Relaxed crystal structures

Ga4V2O9 (P-3c1), relaxed in r2SCAN+U:
{"group": "P-3c1", "cell": {"a": 5.019, "c": 13.554}, "sites": [["Ga", "4d", "1/3", "2/3", 0.0218], ["Ga", "4d", "1/3", "2/3", 0.3132], ["V", "4c", 0, 0, 0.146], ["O", "6f", 0.3072, 0, 0.25], ["O", "12g", 0.0292, 0.3674, 0.9174]]}

Ga4Cr2O9 (P-3c1), relaxed in r2SCAN+U:
{"group": "P-3c1", "cell": {"a": 4.99, "c": 13.472}, "sites": [["Ga", "4d", "1/3", "2/3", 0.0229], ["Ga", "4d", "1/3", "2/3", 0.3151], ["Cr", "4c", 0, 0, 0.1506], ["O", "6f", 0.3066, 0, 0.25], ["O", "12g", 0.03, 0.3633, 0.9168]]}
